Relaxed surfaces of AgHgZnGaSe4 (I-4)

Miller indices refer to the conventional cell with roughly a = 6.0 Å, c = 11.3 Å. A slab's termination, or an adsorbate's site, needn't be the most stable one. Unless it was free, the lattice is the bulk crystal's, which may come from another functional.

A (110) slab (3 Ag, 3 Ga, 3 Hg, 12 Se and 3 Zn atoms), relaxed in r2SCAN+rVV10 with the first 8 atoms held:
24
Lattice="7.0331 0 0 -1.9981 6.7433 0 0 0 25.1825" pbc="T T F"
Se 3.542 2.441 11.408
Zn 3.517 0 11.538
Hg -0.999 3.372 11.538
Se -0.814 6.025 11.668
Se 2.75 5.986 13.509
Ga 0 0 13.642
Ag 2.518 3.372 13.642
Se 0.077 2.406 13.775
Se -1.005 5.779 6.812
Se 3.636 2.703 7.422
Hg 3.043 0.132 7.829
Zn 5.808 3.72 7.907
Ag -1.785 6.496 9.205
Se 0.247 2.497 9.341
Ga 2.505 3.388 9.422
Se 2.678 5.794 9.609
Se -0.924 5.79 15.568
Zn -0.972 3.341 15.808
Hg 1.616 6.639 15.848
Se 3.711 2.596 15.867
Ag 6.641 0.272 17.325
Ga 2.191 3.647 17.328
Se 0.114 2.745 17.899
Se 2.519 5.798 18.176

A (110) slab (6 Ag, 6 Ga, 6 Hg, 24 Se and 6 Zn atoms), relaxed in r2SCAN+rVV10:
48
Lattice="8.4157 0 0 0 11.271 0 0 0 27.0236" pbc="T T F"
Se 0.261 4.46 7.089
Se 4.317 10.223 7.084
Zn 1.332 2.793 8.122
Hg 3.007 8.436 8.078
Se 6.602 7.245 8.833
Se 6.046 1.704 9.123
Ga 8.296 5.602 9.123
Ga 4.351 0.041 9.195
Se 2.053 1.069 9.414
Se 2.074 6.765 9.637
Ag 4.663 5.924 9.783
Ag 7.916 0.218 9.9
Se 8.176 4.339 11.22
Se 4.195 9.896 11.207
Zn 6.307 2.71 11.308
Hg 6.266 8.107 11.286
Zn 2.228 8.456 11.444
Hg 1.917 2.841 11.462
Se 4.283 4.118 11.569
Se 0.11 9.68 11.591
Se 6.5 1.326 13.348
Se 2.253 6.96 13.393
Ga 4.191 5.513 13.533
Ga 0.017 11.149 13.49
Ag 4.218 11.261 13.467
Se 1.955 1.324 13.631
Ag 8.406 5.625 13.557
Se 6.124 6.961 13.676
Se 4.098 4.044 15.432
Se 8.34 9.753 15.455
Zn 1.98 2.821 15.58
Hg 2.291 8.477 15.562
Hg 6.358 2.471 15.738
Zn 6.316 8.346 15.716
Se 0.013 4.261 15.816
Se 4.448 9.975 15.804
Ag 4.708 5.854 17.124
Ag 7.96 0.289 17.241
Se 2.134 1.129 17.386
Se 2.155 6.705 17.61
Ga 8.273 5.677 17.829
Se 6.578 7.34 17.901
Ga 4.327 11.237 17.9
Se 6.022 1.609 18.191
Hg 1.201 2.801 18.946
Zn 2.876 8.428 18.902
Se 8.306 4.587 19.94
Se 3.947 10.096 19.934

A (101) slab (6 Ag, 6 Ga, 6 Hg, 24 Se and 6 Zn atoms), relaxed in r2SCAN+rVV10 with the first 22 atoms held:
48
Lattice="5.9508 0 0 0 12.7455 0 0 0 30.1871" pbc="T T F"
Se 1.49 5.595 11.626
Se 4.465 11.967 11.626
Ag 2.975 3.594 12.462
Ag 0 9.967 12.462
Se 1.302 1.682 13.133
Se 4.277 8.055 13.133
Hg 0 6.086 13.778
Hg 2.975 12.459 13.778
Se 4.461 4.032 14.586
Se 1.486 10.405 14.586
Ga 0 2.205 15.094
Ga 2.975 8.578 15.094
Se 4.649 0.291 15.767
Se 1.674 6.664 15.767
Zn 2.975 4.697 16.409
Zn 0 11.07 16.409
Se 1.49 2.816 16.888
Se 4.465 9.189 16.888
Ag 2.975 0.816 17.725
Ag 0 7.189 17.725
Se 4.277 5.276 18.395
Se 1.302 11.649 18.395
Se 1.118 4.52 7.705
Se 4.014 10.634 7.747
Ag 5.854 12.178 8.244
Hg 2.944 3.486 8.967
Hg 5.612 9.051 9.107
Se 4.352 6.746 9.179
Se 1.738 0.655 9.324
Ga 0.066 5.101 9.737
Ga 2.979 11.398 9.783
Se 4.804 3.115 10.597
Se 1.744 9.44 10.573
Zn 0.092 1 11.087
Zn 3.041 7.382 11.115
Hg 0.133 3.513 19.098
Hg 3.035 9.775 19.076
Se 1.659 7.571 19.743
Se 4.524 1.294 19.778
Ga 0.011 12.18 20.373
Ga 3.081 5.689 20.478
Se 4.886 10.093 21.024
Zn 2.603 1.784 21.086
Zn 5.719 7.724 21.111
Se 1.59 3.938 21.214
Ag 2.903 11.229 21.927
Se 1.216 0.225 22.289
Se 4.408 6.279 22.306

A (102) slab (6 Ag, 6 Ga, 6 Hg, 24 Se and 6 Zn atoms), relaxed in r2SCAN+rVV10 with the first 16 atoms held:
48
Lattice="5.9508 0 0 0 16.3916 0 0 0 24.8852" pbc="T T F"
Se 4.465 14.234 11.292
Ga 0 3.875 11.442
Hg 0 7.973 11.442
Ag 0 12.071 11.442
Zn 0 16.169 11.442
Se 4.649 1.846 11.465
Se 4.461 5.768 11.547
Se 4.277 10.044 11.463
Se 1.49 3.878 13.338
Ag 2.975 1.715 13.488
Zn 2.975 5.813 13.488
Se 1.674 7.881 13.511
Ga 2.975 9.91 13.488
Hg 2.975 14.008 13.488
Se 1.302 16.08 13.509
Se 1.486 11.803 13.593
Se 4.374 2.269 6.921
Se 4.664 6.145 7.01
Se 4.142 14.274 7.252
Se 4.453 10.027 7.385
Ag 5.446 0.101 7.795
Zn 5.55 4.069 7.871
Ga 5.61 8.055 7.912
Hg 5.656 12.4 8.05
Hg 3.19 1.822 9.163
Ag 3.216 5.884 9.185
Se 1.575 8.054 9.284
Zn 3.005 10.06 9.346
Ga 3.007 14.289 9.347
Se 1.372 3.967 9.468
Se 1.782 12.164 9.511
Se 1.483 16.149 9.474
Se 4.524 9.887 15.356
Hg 0.007 3.688 15.546
Se 4.358 5.843 15.518
Se 4.526 1.488 15.565
Se 4.633 13.919 15.576
Ga 0.038 15.908 15.585
Zn 0.085 11.889 15.662
Ag 0.273 7.85 15.783
Zn 2.592 1.565 16.917
Ag 2.482 13.785 17.042
Ga 2.597 5.68 17.068
Hg 2.533 9.808 17.058
Se 1.327 16.081 17.565
Se 1.619 3.634 17.711
Se 1.113 11.769 17.813
Se 1.575 7.502 18.035

A (001) slab (6 Ag, 6 Ga, 6 Hg, 24 Se and 6 Zn atoms), relaxed in r2SCAN+rVV10 with the first 20 atoms held:
48
Lattice="8.4157 0 0 0 8.4157 0 0 0 31.3065" pbc="T T F"
Zn 2.104 2.104 12.836
Hg 6.312 2.104 12.836
Hg 2.104 6.312 12.836
Zn 6.312 6.312 12.836
Se 4.075 1.974 14.275
Se 0.133 2.234 14.275
Se 8.283 6.182 14.275
Se 4.341 6.442 14.275
Ag 0 0 15.653
Ga 4.208 0 15.653
Ga 0 4.208 15.653
Ag 4.208 4.208 15.653
Se 6.182 0.133 17.032
Se 6.442 4.075 17.032
Se 1.974 4.341 17.032
Se 2.234 8.283 17.032
Hg 2.104 2.104 18.471
Zn 6.312 2.104 18.471
Zn 2.104 6.312 18.471
Hg 6.312 6.312 18.471
Hg 6.312 6.312 8.438
Se 0.139 1.871 8.502
Se 4.069 2.337 8.502
Se 3.859 6.138 8.535
Se 0.348 6.486 8.535
Zn 6.312 2.104 8.694
Ag 4.331 0.05 9.859
Ag 8.293 4.158 9.859
Ga 4.027 4.226 10.021
Ga 0.18 8.398 10.021
Se 2.128 0.125 11.416
Se 2.08 4.083 11.416
Se 6.079 4.331 11.367
Se 6.545 8.292 11.367
Se 4.352 2.029 19.821
Se 8.271 2.179 19.821
Se 4.034 6.035 20.025
Se 0.174 6.589 20.025
Ga 0.089 0.304 21.284
Ga 4.119 3.904 21.284
Ag 8.239 4.341 21.413
Ag 4.385 8.282 21.413
Zn 6.312 6.312 22.509
Se 2.078 0.905 22.621
Se 2.13 3.303 22.621
Se 6.65 0.13 22.828
Se 5.974 4.078 22.828
Hg 6.312 2.104 25.845
